Relaxed structures from a DFT study of an O dangling bond (backed by one Hf) near the interface of amorphous HfO2 on monolayer WS2

They can include metastable forms and reference structures, such as a clean host or a free molecule. Learned potentials proposed many of the starting structures, and made any amorphous part.

A periodic cell (H7Hf46O96S32W16, charge -1), relaxed in r2SCAN+rVV10:
197
Lattice="12.6808 0 0 0 10.9819 0 0 0 19.6542" pbc="T T T"
S 1.381 1.395 1.529
S 4.532 1.399 1.538
S 7.699 1.395 1.512
S 10.893 1.401 1.532
S 6.113 4.134 1.518
S 9.307 4.123 1.518
S 12.485 4.128 1.523
S 1.387 6.88 1.52
S 7.701 6.884 1.507
S 10.892 6.868 1.488
S 2.972 9.643 1.529
S 6.118 9.641 1.545
S 12.493 9.635 1.489
S 9.302 9.652 1.518
S 2.956 4.137 1.558
S 4.52 6.901 1.553
W 10.905 8.706 3.041
W 2.954 0.482 3.107
W 6.123 0.485 3.1
W 9.291 0.491 3.079
W 12.474 0.467 3.08
W 1.373 3.217 3.112
W 4.547 3.224 3.109
W 7.708 3.227 3.074
W 10.894 3.23 3.095
W 2.957 5.971 3.112
W 6.124 5.969 3.079
W 9.296 5.968 3.059
W 12.477 5.968 3.074
W 1.382 8.711 3.075
W 4.543 8.724 3.11
W 7.707 8.713 3.076
S 9.294 4.149 4.639
S 7.715 6.882 4.637
S 10.874 6.884 4.608
S 9.315 9.606 4.592
S 12.475 9.606 4.618
S 1.348 1.375 4.654
S 4.542 1.395 4.676
S 7.709 1.405 4.653
S 10.874 1.386 4.652
S 2.968 4.139 4.683
S 6.139 4.151 4.65
S 12.469 4.157 4.66
S 1.369 6.888 4.657
S 4.557 6.884 4.663
S 2.949 9.627 4.668
S 6.14 9.632 4.668
H 9.132 10.131 6.688
O 2.533 1.84 7.12
H 11.25 7.318 7.076
H 9.117 3.346 7.166
O 11.951 10.621 7.302
O 12.196 2.551 7.377
O 3.409 6.754 7.412
O 12.155 7.428 7.392
O 9.213 10.798 7.379
Hf 10.835 1.196 7.628
O 5.311 3.538 7.584
O 1.651 4.788 7.615
O 4.303 9.669 7.842
O 9.057 2.77 7.947
O 1.895 9.679 8.02
Hf 1.284 2.868 8.242
Hf 4 4.968 8.172
O 5.794 6.009 8.186
Hf 3.107 0.391 8.316
O 5.15 0.947 8.327
O 11.068 4.938 8.417
O 7.516 8.889 8.461
Hf 12.634 9.212 8.454
Hf 6.541 2.494 8.64
Hf 0.174 5.766 8.589
Hf 3.23 8.134 8.717
Hf 5.939 10.095 8.935
O 1.266 7.472 9.151
O 7.495 0.597 9.268
O 1.163 1.166 9.322
Hf 7.024 6.935 9.282
O 3.156 3.316 9.423
O 9.011 6.363 9.375
O 10.664 8.781 9.381
Hf 9.06 10.026 9.401
O 10.512 0.659 9.497
O 7.443 4.316 9.559
Hf 9.577 4.354 9.612
O 5.242 8.142 9.737
O 0.781 4.212 10.035
O 3.592 5.746 10.043
O 3.171 0.075 10.33
O 0.412 9.676 10.392
O 5.916 2.505 10.533
O 12.13 6.497 10.453
O 11.148 3.178 10.592
Hf 10.138 7.309 10.896
O 3.009 8.235 10.933
O 8.418 8.534 10.854
O 5.798 10.568 10.871
O 8.571 2.634 11.03
Hf 1.168 0.493 11.192
Hf 2.712 4.051 11.216
O 6.507 6.225 11.15
Hf 0.838 7.87 11.237
Hf 10.315 1.556 11.341
O 8.877 10.908 11.33
Hf 7.107 1.061 11.441
O 10.188 5.305 11.387
Hf 4.569 6.847 11.435
Hf 6.779 4.151 11.532
Hf 12.148 4.682 11.647
Hf 4.016 10.084 11.863
O 1.775 2.318 12.05
O 1.451 5.603 11.963
O 4.772 4.49 12.145
O 11.554 8.229 12.117
O 12.046 0.761 12.245
O 5.274 8.55 12.52
O 2.058 10.258 12.54
Hf 8.229 9.298 12.764
O 6.774 2.464 13.033
O 8.128 4.681 13.041
O 9.219 7.386 12.997
O 4.475 0.515 13.127
O 1.403 7.922 13.119
O 7.149 10.913 13.226
O 9.785 1.698 13.321
O 3.704 6.618 13.306
O 12.288 3.597 13.369
O 9.923 9.83 13.544
O 2.712 4.077 13.612
O 12.138 6.158 13.682
Hf 1.734 6.093 14.029
Hf 11.009 7.952 14.05
Hf 1.313 2.617 14.119
Hf 11.158 0.364 14.165
O 5.977 5.99 14.229
Hf 8.495 3.027 14.274
Hf 4.556 4.522 14.393
Hf 8.021 6.288 14.402
Hf 5.049 7.828 14.398
O 7.195 8.337 14.449
Hf 1.58 9.476 14.424
Hf 5.845 0.887 14.452
O 12.213 9.584 14.59
O 1.685 0.567 14.691
O 3.526 9.104 14.897
O 4.757 2.558 15.089
Hf 11.523 4.795 15.2
O 9.964 6.2 15.155
O 0.894 4.57 15.333
O 12.418 1.787 15.357
O 1.361 7.538 15.446
O 7.494 1.809 15.538
O 10.148 3.288 15.47
O 7.8 4.538 15.527
O 3.342 5.722 15.558
O 5.697 10.267 15.67
O 10.155 0.555 15.838
O 9.868 8.739 15.917
O 2.258 2.63 16.101
O 5.227 7.794 16.433
O 11.955 6.554 16.461
O 7.827 6.934 16.508
O 5.274 4.509 16.63
Hf 7.084 8.905 16.628
Hf 1.274 0.752 16.73
O 1.619 9.697 16.695
Hf 3.873 9.525 16.894
Hf 11.203 2.107 17.049
Hf 4.226 2.517 17.071
Hf 10.134 7.131 17.127
O 11.802 4.099 17.184
O 8.056 10.551 17.212
O 3.336 0.562 17.294
Hf 1.213 4.011 17.297
Hf 7.175 5.079 17.341
Hf 0.802 7.742 17.291
O 12.052 0.152 17.431
Hf 10.237 10.202 17.385
Hf 7.732 1.586 17.498
Hf 3.785 5.994 17.484
O 5.783 1.595 17.894
O 1.598 5.935 17.906
O 3.042 7.926 17.852
O 0.546 2.241 18.026
O 11.563 8.49 17.965
O 3.23 4.005 18.086
O 9.728 1.308 18.218
O 7.81 3.456 18.177
O 5.635 9.483 18.176
O 9.153 5.675 18.261
O 8.902 8.517 18.287
H 5.828 10.368 18.522
H 9.533 4.876 18.644
O 5.66 6.092 18.559
H 5.825 6.92 19.027
H 8.77 8.325 19.221

A periodic cell (H7Hf46O96S32W16, charge -1), relaxed in r2SCAN+rVV10:
197
Lattice="12.6808 0 0 0 10.9819 0 0 0 19.6542" pbc="T T T"
S 1.314 1.365 1.528
S 4.467 1.369 1.531
S 7.64 1.367 1.51
S 10.83 1.374 1.536
S 2.887 4.105 1.544
S 6.05 4.106 1.508
S 9.245 4.101 1.517
S 12.418 4.102 1.519
S 10.826 6.846 1.49
S 1.318 6.855 1.51
S 4.458 6.87 1.537
S 7.641 6.859 1.505
S 2.906 9.616 1.52
S 6.057 9.613 1.538
S 9.238 9.628 1.525
S 12.424 9.612 1.491
W 10.841 8.68 3.046
W 12.413 0.441 3.086
W 2.889 0.454 3.103
W 6.059 0.458 3.094
W 9.228 0.466 3.083
W 1.309 3.19 3.106
W 4.478 3.197 3.097
W 7.643 3.2 3.069
W 10.831 3.207 3.094
W 2.891 5.939 3.096
W 6.059 5.94 3.07
W 9.233 5.944 3.061
W 12.412 5.942 3.071
W 1.318 8.685 3.069
W 4.478 8.694 3.098
W 7.641 8.686 3.076
S 6.07 4.12 4.639
S 9.228 4.123 4.637
S 1.31 6.86 4.648
S 4.486 6.854 4.649
S 7.647 6.854 4.634
S 10.814 6.857 4.614
S 9.249 9.58 4.596
S 12.415 9.578 4.618
S 1.292 1.351 4.66
S 4.478 1.369 4.667
S 7.642 1.381 4.651
S 10.813 1.367 4.652
S 2.9 4.113 4.671
S 12.409 4.133 4.656
S 2.888 9.596 4.658
S 6.071 9.604 4.662
H 9.148 10.158 6.674
O 2.524 1.988 7.146
H 11.266 7.326 7.136
H 9.072 3.429 7.159
O 11.948 10.699 7.248
O 12.169 2.623 7.383
O 12.179 7.482 7.407
O 9.209 10.833 7.36
Hf 10.818 1.25 7.597
O 3.682 6.787 7.609
O 5.416 3.83 7.689
O 1.74 4.875 7.719
O 4.346 9.827 7.816
O 9.011 2.858 7.943
O 1.929 9.833 7.969
Hf 3.148 0.553 8.325
O 5.22 1.103 8.279
Hf 1.226 2.952 8.298
O 11.149 5.041 8.429
Hf 12.672 9.299 8.397
Hf 3.932 4.963 8.467
O 7.561 8.914 8.504
Hf 6.602 2.599 8.628
Hf 0.257 5.858 8.681
Hf 3.275 8.308 8.697
Hf 6.001 10.187 8.906
O 1.305 7.63 9.097
O 7.541 0.658 9.254
O 1.155 1.232 9.323
O 9.132 6.49 9.382
O 10.723 8.856 9.395
Hf 9.096 10.06 9.384
O 10.519 0.719 9.466
O 3.17 3.27 9.531
O 5.461 5.832 9.512
Hf 9.68 4.438 9.623
O 7.584 4.549 9.614
Hf 7.183 6.992 9.615
O 5.322 8.278 9.707
O 0.739 4.231 10.046
O 3.179 0.151 10.326
O 3.146 5.752 10.299
O 0.409 9.78 10.333
O 6.007 2.614 10.498
O 12.277 6.578 10.543
O 11.153 3.213 10.61
O 3.076 8.313 10.849
O 8.433 8.527 10.844
O 5.796 10.678 10.836
Hf 10.263 7.39 10.934
O 8.594 2.674 10.998
Hf 1.179 0.551 11.186
Hf 0.918 8.053 11.22
Hf 10.333 1.58 11.329
Hf 4.623 6.81 11.262
O 8.897 10.918 11.311
Hf 7.151 1.127 11.424
Hf 2.785 4.035 11.373
O 10.261 5.39 11.375
Hf 6.851 4.25 11.55
O 6.773 6.435 11.525
Hf 12.186 4.686 11.716
Hf 4.05 10.113 11.834
O 1.73 2.31 12.108
O 4.853 4.512 12.109
O 11.634 8.342 12.147
O 12.042 0.765 12.231
O 1.401 5.367 12.172
O 5.245 8.557 12.473
O 2.025 10.192 12.468
Hf 8.241 9.309 12.767
O 6.791 2.506 13.028
O 9.304 7.419 12.994
O 4.443 0.515 13.148
O 8.242 4.662 13.055
O 1.486 7.868 13.09
O 3.753 6.551 13.22
O 7.153 10.931 13.186
O 9.782 1.697 13.306
O 12.233 3.562 13.429
O 9.917 9.855 13.562
O 2.841 3.967 13.665
O 12.119 6.17 13.695
Hf 1.81 6.078 14.05
Hf 11.048 7.961 14.075
Hf 11.167 0.373 14.155
Hf 1.323 2.606 14.152
Hf 8.527 3.015 14.3
O 6.024 5.965 14.271
Hf 5.043 7.774 14.312
Hf 5.858 0.882 14.438
Hf 4.64 4.49 14.44
Hf 8.059 6.289 14.361
O 7.21 8.341 14.404
Hf 1.603 9.462 14.399
O 12.245 9.609 14.578
O 1.72 0.551 14.675
O 3.545 9.075 14.862
O 4.807 2.527 15.142
Hf 11.544 4.783 15.199
O 9.976 6.183 15.171
O 0.935 4.551 15.323
O 12.45 1.754 15.384
O 1.341 7.542 15.425
O 7.507 1.789 15.541
O 10.168 3.266 15.502
O 7.819 4.54 15.518
O 3.404 5.746 15.537
O 5.707 10.295 15.671
O 10.183 0.551 15.844
O 9.94 8.724 15.905
O 2.28 2.601 16.122
O 5.245 7.802 16.372
O 11.98 6.523 16.48
O 7.856 6.946 16.49
O 5.295 4.501 16.636
Hf 7.08 8.897 16.586
Hf 1.292 0.726 16.731
O 1.648 9.678 16.676
Hf 3.898 9.5 16.858
Hf 11.225 2.088 17.066
Hf 4.249 2.471 17.103
Hf 10.159 7.114 17.128
O 11.839 4.076 17.186
O 8.078 10.525 17.186
O 3.359 0.536 17.302
Hf 1.239 3.985 17.302
Hf 7.202 5.084 17.324
Hf 0.823 7.726 17.288
Hf 10.262 10.184 17.381
O 12.074 0.133 17.451
Hf 7.75 1.563 17.5
Hf 3.812 5.979 17.481
O 3.071 7.908 17.835
O 5.81 1.572 17.942
O 1.633 5.916 17.892
O 0.576 2.217 18.042
O 11.607 8.471 17.967
O 7.828 3.449 18.149
O 3.26 3.99 18.089
O 9.74 1.285 18.227
O 5.655 9.445 18.157
O 9.166 5.669 18.264
O 8.961 8.513 18.289
O 5.686 6.121 18.541
H 5.849 10.327 18.513
H 9.533 4.858 18.634
H 5.845 6.974 18.965
H 8.846 8.323 19.224

A periodic cell (H7Hf46O96S32W16, charge -1), relaxed in r2SCAN+rVV10:
197
Lattice="12.6808 0 0 0 10.9819 0 0 0 19.6542" pbc="T T T"
S 1.357 1.385 1.544
S 7.672 1.387 1.526
S 10.868 1.391 1.543
S 6.089 4.13 1.539
S 9.279 4.116 1.531
S 12.461 4.119 1.534
S 1.365 6.87 1.531
S 7.673 6.873 1.518
S 10.865 6.86 1.499
S 2.95 9.633 1.542
S 9.275 9.64 1.53
S 12.467 9.628 1.501
S 4.507 1.391 1.555
S 2.934 4.127 1.572
S 4.503 6.888 1.568
S 6.093 9.63 1.56
W 2.929 0.472 3.122
W 6.098 0.474 3.114
W 9.264 0.48 3.088
W 12.45 0.458 3.094
W 1.349 3.208 3.125
W 4.524 3.216 3.125
W 7.682 3.219 3.09
W 10.868 3.223 3.104
W 2.936 5.962 3.124
W 6.104 5.962 3.106
W 9.266 5.963 3.071
W 12.452 5.958 3.084
W 1.357 8.703 3.085
W 4.519 8.71 3.125
W 7.683 8.697 3.088
W 10.88 8.697 3.053
S 10.848 6.874 4.619
S 9.29 9.595 4.604
S 12.45 9.597 4.628
S 1.324 1.367 4.672
S 4.517 1.384 4.69
S 7.685 1.395 4.665
S 10.845 1.378 4.656
S 2.942 4.131 4.695
S 6.117 4.142 4.677
S 9.27 4.143 4.652
S 12.443 4.149 4.669
S 1.344 6.88 4.667
S 4.534 6.875 4.686
S 7.693 6.875 4.661
S 2.924 9.614 4.678
S 6.118 9.619 4.682
H 9.012 10.13 6.715
H 11.211 7.414 7.059
O 2.468 1.985 7.207
H 9.043 3.409 7.161
O 12.079 2.578 7.331
O 11.889 10.659 7.28
O 12.116 7.503 7.385
O 9.15 10.822 7.37
O 6.61 6.295 7.506
Hf 10.732 1.211 7.592
O 1.609 4.761 7.617
O 3.57 6.657 7.583
O 5.235 3.736 7.769
O 4.292 9.777 7.811
O 8.98 2.807 7.923
O 1.887 9.774 7.987
Hf 3.636 4.771 8.249
Hf 3.103 0.505 8.33
O 5.156 1.049 8.28
Hf 1.068 2.852 8.338
O 11.027 4.977 8.347
Hf 12.629 9.281 8.429
O 7.562 8.999 8.473
Hf 6.56 2.599 8.647
Hf 0.113 5.811 8.579
Hf 3.235 8.22 8.647
Hf 5.962 10.178 8.867
Hf 7.128 6.978 9.09
O 1.277 7.51 9.083
O 7.484 0.671 9.276
O 1.015 1.125 9.319
O 9.095 6.417 9.407
O 10.687 8.843 9.403
Hf 9.075 10.066 9.43
O 10.473 0.718 9.482
O 7.465 4.359 9.549
O 2.98 3.208 9.557
Hf 9.585 4.412 9.601
O 5.259 8.089 9.573
O 0.614 4.257 9.932
O 3.673 5.578 10.142
O 3.143 0.181 10.339
O 12.161 6.537 10.448
O 0.421 9.696 10.383
O 5.926 2.537 10.526
O 11.112 3.196 10.583
O 3.034 8.298 10.792
O 5.768 10.564 10.805
Hf 10.165 7.346 10.92
O 8.47 8.579 10.883
O 8.544 2.664 11.057
O 6.453 6.169 11.072
Hf 1.143 0.522 11.203
Hf 0.861 7.919 11.193
Hf 10.288 1.587 11.349
Hf 4.626 6.967 11.297
O 8.864 10.953 11.345
Hf 7.081 1.07 11.431
Hf 2.89 4.013 11.406
O 10.225 5.335 11.392
Hf 6.82 4.165 11.546
Hf 12.169 4.68 11.636
Hf 4.011 10.168 11.864
O 1.484 5.473 11.969
O 1.768 2.314 12.095
O 11.608 8.248 12.137
O 12.029 0.771 12.237
O 4.836 4.24 12.273
O 5.231 8.591 12.503
O 2.052 10.249 12.515
Hf 8.249 9.304 12.777
O 9.251 7.393 13.012
O 4.5 0.603 13.086
O 6.826 2.437 13.062
O 8.169 4.685 13.052
O 3.747 6.548 13.15
O 1.492 7.896 13.058
O 7.113 10.88 13.198
O 9.8 1.707 13.337
O 12.287 3.594 13.382
O 9.942 9.837 13.547
O 2.748 4.045 13.68
O 12.179 6.162 13.677
Hf 1.775 6.08 13.999
Hf 1.31 2.607 14.144
Hf 11.039 7.943 14.059
Hf 11.169 0.364 14.164
O 6.011 5.952 14.205
Hf 8.515 3.028 14.291
Hf 5.01 7.743 14.346
Hf 4.617 4.471 14.418
Hf 8.043 6.291 14.406
O 7.172 8.321 14.419
Hf 1.596 9.46 14.401
Hf 5.878 0.897 14.454
O 12.238 9.583 14.58
O 1.697 0.554 14.686
O 3.551 9.102 14.857
O 4.773 2.522 15.136
Hf 11.551 4.789 15.191
O 9.986 6.182 15.154
O 0.928 4.574 15.342
O 12.43 1.777 15.369
O 1.366 7.538 15.402
O 10.169 3.284 15.487
O 7.811 4.538 15.535
O 3.434 5.833 15.483
O 7.509 1.801 15.556
O 5.701 10.312 15.696
O 10.168 0.549 15.839
O 9.894 8.726 15.907
O 2.26 2.61 16.12
O 11.976 6.556 16.439
O 5.239 7.8 16.381
O 7.843 6.938 16.501
O 5.285 4.51 16.621
Hf 7.078 8.901 16.596
Hf 1.278 0.737 16.732
O 1.639 9.685 16.666
Hf 3.896 9.524 16.862
Hf 11.209 2.104 17.057
Hf 4.232 2.486 17.103
Hf 10.157 7.122 17.125
O 11.819 4.099 17.184
O 8.065 10.533 17.203
O 3.341 0.547 17.31
Hf 1.222 3.998 17.306
Hf 7.19 5.079 17.346
Hf 0.822 7.74 17.262
O 12.063 0.139 17.431
Hf 10.248 10.191 17.381
Hf 7.736 1.569 17.519
Hf 3.805 6.003 17.452
O 3.065 7.927 17.822
O 5.791 1.592 17.938
O 1.625 5.937 17.868
O 0.548 2.229 18.034
O 11.595 8.479 17.951
O 3.245 4.014 18.068
O 9.735 1.294 18.221
O 7.819 3.45 18.172
O 5.65 9.428 18.167
O 9.165 5.671 18.256
O 8.949 8.513 18.288
O 5.664 6.113 18.539
H 5.852 10.29 18.56
H 9.541 4.876 18.651
H 5.823 6.942 19.007
H 8.83 8.329 19.225

A periodic cell (H7Hf46O96S32W16, charge +1), relaxed in r2SCAN+rVV10:
197
Lattice="12.6808 0 0 0 10.9819 0 0 0 19.6542" pbc="T T T"
S 1.329 1.409 1.521
S 4.485 1.413 1.523
S 7.656 1.409 1.504
S 10.846 1.416 1.533
S 2.906 4.148 1.543
S 6.07 4.146 1.508
S 9.263 4.138 1.517
S 12.433 4.142 1.517
S 1.334 6.896 1.508
S 4.473 6.914 1.536
S 7.659 6.897 1.5
S 10.843 6.883 1.486
S 2.921 9.659 1.512
S 6.074 9.655 1.53
S 9.255 9.665 1.513
S 12.442 9.652 1.484
W 10.857 8.721 3.038
W 2.907 0.497 3.092
W 6.076 0.499 3.086
W 9.242 0.503 3.074
W 12.429 0.48 3.078
W 1.325 3.232 3.101
W 4.499 3.238 3.093
W 7.662 3.241 3.068
W 10.847 3.246 3.094
W 2.909 5.983 3.093
W 6.077 5.982 3.068
W 9.248 5.982 3.059
W 12.429 5.982 3.068
W 1.335 8.727 3.063
W 4.496 8.74 3.09
W 7.657 8.726 3.066
S 1.308 1.391 4.646
S 7.657 1.418 4.645
S 10.825 1.398 4.646
S 6.089 4.164 4.638
S 9.245 4.163 4.637
S 1.327 6.903 4.643
S 4.505 6.902 4.641
S 7.663 6.897 4.629
S 10.829 6.899 4.606
S 2.905 9.642 4.65
S 9.263 9.617 4.585
S 12.43 9.618 4.612
S 4.494 1.409 4.658
S 2.922 4.154 4.666
S 12.426 4.172 4.653
S 6.089 9.646 4.654
H 9.036 10.146 6.668
H 11.329 7.315 6.993
H 9.052 3.398 7.15
O 2.477 1.89 7.205
O 11.933 10.636 7.334
O 12.132 2.578 7.367
O 12.186 7.426 7.425
O 9.183 10.806 7.357
Hf 10.782 1.208 7.542
O 5.229 3.604 7.631
O 3.78 6.595 7.585
O 1.689 4.723 7.658
O 4.305 9.66 7.84
O 9.01 2.831 7.94
O 1.909 9.636 7.978
Hf 3.713 4.708 8.237
Hf 3.05 0.366 8.305
O 5.121 0.96 8.251
Hf 1.146 2.796 8.343
O 11.097 4.941 8.411
O 7.572 8.963 8.447
Hf 12.654 9.22 8.441
Hf 6.483 2.443 8.574
O 6.72 5.499 8.646
Hf 0.198 5.765 8.618
Hf 3.303 8.091 8.705
Hf 5.951 10.138 8.866
O 1.365 7.412 9.125
O 7.469 0.631 9.227
O 1.072 1.059 9.314
O 10.462 0.736 9.442
O 7.353 4.415 9.413
O 10.68 8.822 9.429
Hf 9.114 10.087 9.381
O 3.053 3.169 9.541
O 9.096 6.371 9.481
Hf 9.655 4.378 9.61
Hf 7.262 7.227 9.56
O 5.324 8.034 9.635
O 0.756 4.219 10.04
O 3.68 5.586 10.112
O 3.167 0.068 10.31
O 0.468 9.628 10.38
O 5.933 2.544 10.475
O 12.183 6.525 10.454
O 11.162 3.202 10.588
O 5.797 10.542 10.801
O 8.53 2.761 10.887
O 3.096 8.197 10.874
O 8.417 8.525 10.861
Hf 10.25 7.335 10.979
Hf 1.157 0.471 11.213
Hf 0.924 7.859 11.235
Hf 10.302 1.594 11.312
Hf 2.768 4.009 11.344
O 6.588 6.24 11.265
O 8.856 10.949 11.293
Hf 7.071 1.062 11.404
O 10.261 5.322 11.425
Hf 4.613 6.802 11.451
Hf 6.789 4.151 11.612
Hf 12.19 4.684 11.697
Hf 4.028 10.099 11.86
O 1.497 5.565 11.986
O 1.771 2.281 12.082
O 12.007 0.749 12.173
O 4.832 4.446 12.212
O 11.648 8.244 12.157
O 5.287 8.552 12.487
O 2.079 10.23 12.525
Hf 8.247 9.315 12.8
O 4.537 0.571 13.043
O 6.818 2.469 12.991
O 9.281 7.404 12.999
O 8.164 4.678 13.052
O 1.487 7.903 13.111
O 7.15 10.92 13.191
O 9.773 1.728 13.27
O 3.752 6.595 13.303
O 12.312 3.572 13.383
O 9.945 9.849 13.525
O 2.76 4.05 13.634
O 12.177 6.147 13.687
Hf 11.169 0.393 14.148
Hf 1.767 6.088 14.057
Hf 11.053 7.956 14.092
Hf 1.346 2.602 14.158
Hf 8.521 3.031 14.306
O 6.008 6.003 14.257
Hf 8.055 6.297 14.412
Hf 5.085 7.849 14.393
O 7.231 8.346 14.435
Hf 1.597 9.466 14.433
Hf 5.86 0.883 14.456
Hf 4.595 4.534 14.477
O 12.236 9.624 14.564
O 1.726 0.558 14.689
O 3.545 9.098 14.882
O 4.778 2.537 15.109
Hf 11.55 4.785 15.214
O 9.992 6.185 15.156
O 0.922 4.555 15.345
O 12.442 1.77 15.355
O 1.342 7.544 15.441
O 7.498 1.798 15.523
O 10.173 3.272 15.468
O 7.811 4.544 15.527
O 3.345 5.737 15.576
O 5.706 10.248 15.629
O 10.17 0.557 15.814
O 9.941 8.719 15.89
O 2.277 2.616 16.12
O 5.24 7.797 16.427
O 11.974 6.54 16.468
O 7.856 6.941 16.499
O 5.284 4.513 16.617
Hf 1.29 0.736 16.739
Hf 7.085 8.9 16.654
O 1.634 9.684 16.69
Hf 3.88 9.509 16.895
Hf 11.223 2.092 17.058
Hf 4.24 2.487 17.095
Hf 10.156 7.122 17.139
O 8.079 10.546 17.149
O 11.82 4.084 17.186
O 3.351 0.546 17.301
Hf 1.23 3.996 17.319
Hf 0.813 7.732 17.31
O 12.065 0.136 17.417
Hf 7.198 5.082 17.351
Hf 10.256 10.194 17.367
Hf 7.75 1.573 17.497
Hf 3.794 5.985 17.512
O 5.805 1.562 17.896
O 1.613 5.924 17.915
O 3.051 7.916 17.852
O 0.555 2.221 18.028
O 11.58 8.476 17.971
O 3.251 3.992 18.092
O 9.742 1.28 18.204
O 7.826 3.445 18.154
O 5.641 9.517 18.158
O 9.16 5.669 18.257
O 8.916 8.531 18.263
H 5.811 10.414 18.491
O 5.678 6.069 18.554
H 9.537 4.888 18.68
H 5.845 6.812 19.145
H 8.803 8.386 19.208

A periodic cell (H7Hf46O96S32W16, net moment 1 μB), relaxed in r2SCAN+rVV10:
197
Lattice="12.6808 0 0 0 10.9819 0 0 0 19.6542" pbc="T T T"
S 1.343 1.371 1.533
S 4.493 1.375 1.538
S 7.662 1.372 1.509
S 10.858 1.377 1.535
S 6.077 4.113 1.519
S 9.271 4.102 1.518
S 12.448 4.104 1.523
S 10.854 6.846 1.489
S 1.349 6.857 1.518
S 7.664 6.859 1.505
S 2.934 9.62 1.526
S 6.081 9.616 1.542
S 9.266 9.627 1.518
S 12.455 9.615 1.492
S 2.917 4.111 1.557
S 4.485 6.874 1.551
W 10.868 8.683 3.043
W 12.439 0.443 3.086
W 2.916 0.458 3.107
W 6.086 0.461 3.096
W 9.252 0.466 3.076
W 1.336 3.194 3.114
W 4.509 3.201 3.107
W 7.671 3.204 3.073
W 10.855 3.209 3.095
W 2.921 5.946 3.108
W 6.089 5.946 3.083
W 9.257 5.946 3.06
W 12.44 5.944 3.074
W 1.345 8.689 3.074
W 4.506 8.698 3.106
W 7.67 8.687 3.072
S 7.671 1.381 4.649
S 10.831 1.364 4.647
S 9.255 4.127 4.64
S 7.679 6.863 4.637
S 10.837 6.86 4.609
S 9.276 9.582 4.59
S 12.439 9.581 4.619
S 1.315 1.353 4.662
S 4.506 1.37 4.673
S 2.931 4.117 4.68
S 6.103 4.125 4.654
S 12.432 4.134 4.659
S 1.333 6.865 4.654
S 4.519 6.861 4.662
S 2.914 9.6 4.663
S 6.104 9.607 4.664
H 9.025 10.102 6.691
H 11.232 7.421 7.029
O 2.474 2.001 7.219
H 8.979 3.413 7.17
O 11.89 10.658 7.286
O 12.06 2.577 7.352
O 12.121 7.504 7.397
O 9.14 10.782 7.365
Hf 10.721 1.197 7.563
O 1.605 4.766 7.626
O 6.613 6.17 7.647
O 3.62 6.649 7.602
O 5.269 3.775 7.777
O 4.3 9.768 7.828
O 8.916 2.823 7.942
O 1.898 9.764 7.986
Hf 3.097 0.503 8.327
O 5.167 1.057 8.268
Hf 1.06 2.852 8.343
Hf 3.628 4.756 8.257
O 11.014 4.977 8.369
Hf 12.643 9.281 8.432
O 7.55 8.928 8.479
Hf 6.563 2.584 8.643
Hf 0.109 5.812 8.587
Hf 3.245 8.208 8.661
Hf 5.968 10.174 8.864
O 1.292 7.501 9.087
O 7.485 0.65 9.258
O 1.028 1.117 9.313
Hf 7.199 7.007 9.343
O 9.12 6.438 9.433
O 10.691 8.846 9.431
Hf 9.077 10.049 9.411
O 10.451 0.715 9.456
O 2.981 3.212 9.568
Hf 9.59 4.402 9.622
O 7.432 4.482 9.552
O 5.29 8.07 9.602
O 0.61 4.257 9.936
O 3.7 5.577 10.145
O 3.152 0.178 10.334
O 0.437 9.695 10.381
O 5.939 2.55 10.516
O 12.169 6.545 10.461
O 11.112 3.198 10.589
O 3.048 8.288 10.802
O 5.772 10.568 10.795
O 8.416 8.531 10.863
O 8.538 2.679 10.978
Hf 10.206 7.356 10.965
Hf 1.15 0.526 11.204
O 6.496 6.241 11.173
Hf 0.873 7.923 11.204
Hf 10.293 1.577 11.326
Hf 4.597 6.96 11.344
O 8.86 10.93 11.325
Hf 7.084 1.067 11.423
Hf 2.898 4.011 11.421
O 10.236 5.339 11.401
Hf 6.819 4.168 11.568
Hf 12.181 4.68 11.65
Hf 4.018 10.185 11.873
O 1.503 5.479 11.97
O 1.775 2.316 12.096
O 12.023 0.771 12.212
O 11.629 8.268 12.151
O 4.852 4.29 12.272
O 5.231 8.61 12.506
O 2.059 10.255 12.514
Hf 8.246 9.305 12.777
O 6.846 2.449 13.035
O 8.177 4.69 13.046
O 9.271 7.403 13.007
O 4.522 0.636 13.064
O 1.5 7.902 13.065
O 3.749 6.572 13.19
O 7.123 10.89 13.191
O 9.786 1.713 13.303
O 12.298 3.592 13.382
O 9.94 9.842 13.54
O 2.766 4.047 13.681
O 12.183 6.165 13.669
Hf 1.778 6.087 14.014
Hf 11.049 7.955 14.085
Hf 11.164 0.379 14.154
Hf 1.325 2.611 14.154
O 6.012 5.975 14.224
Hf 8.524 3.035 14.295
Hf 8.048 6.299 14.408
Hf 5.035 7.782 14.363
O 7.189 8.333 14.416
Hf 1.6 9.469 14.407
Hf 5.886 0.904 14.458
Hf 4.622 4.493 14.454
O 12.241 9.606 14.576
O 1.714 0.562 14.688
O 3.553 9.114 14.864
O 4.784 2.529 15.139
Hf 11.556 4.795 15.188
O 9.988 6.185 15.152
O 0.932 4.577 15.341
O 12.437 1.778 15.363
O 1.367 7.548 15.406
O 7.512 1.808 15.547
O 10.178 3.284 15.473
O 7.809 4.545 15.529
O 3.415 5.819 15.511
O 5.708 10.306 15.674
O 10.171 0.559 15.829
O 9.912 8.728 15.898
O 2.267 2.618 16.124
O 11.977 6.574 16.422
O 5.244 7.813 16.394
O 7.85 6.946 16.495
O 5.285 4.519 16.622
Hf 7.084 8.91 16.613
Hf 1.281 0.742 16.735
O 1.639 9.691 16.67
Hf 3.894 9.528 16.872
Hf 11.216 2.11 17.054
Hf 4.234 2.489 17.109
Hf 10.159 7.127 17.128
O 11.82 4.11 17.177
O 8.074 10.547 17.183
O 3.343 0.553 17.314
Hf 1.225 4.006 17.309
Hf 7.195 5.088 17.346
Hf 0.821 7.748 17.27
O 12.064 0.145 17.427
Hf 10.252 10.2 17.374
Hf 7.743 1.579 17.516
Hf 3.801 6.006 17.473
O 3.063 7.932 17.829
O 5.798 1.589 17.931
O 1.618 5.944 17.876
O 0.544 2.236 18.029
O 11.59 8.48 17.958
O 3.246 4.018 18.076
O 9.74 1.3 18.213
O 7.823 3.457 18.165
O 5.651 9.468 18.162
O 9.164 5.677 18.254
O 8.934 8.524 18.271
O 5.672 6.111 18.54
H 5.841 10.343 18.535
H 9.539 4.885 18.658
H 5.835 6.917 19.044
H 8.815 8.359 19.211
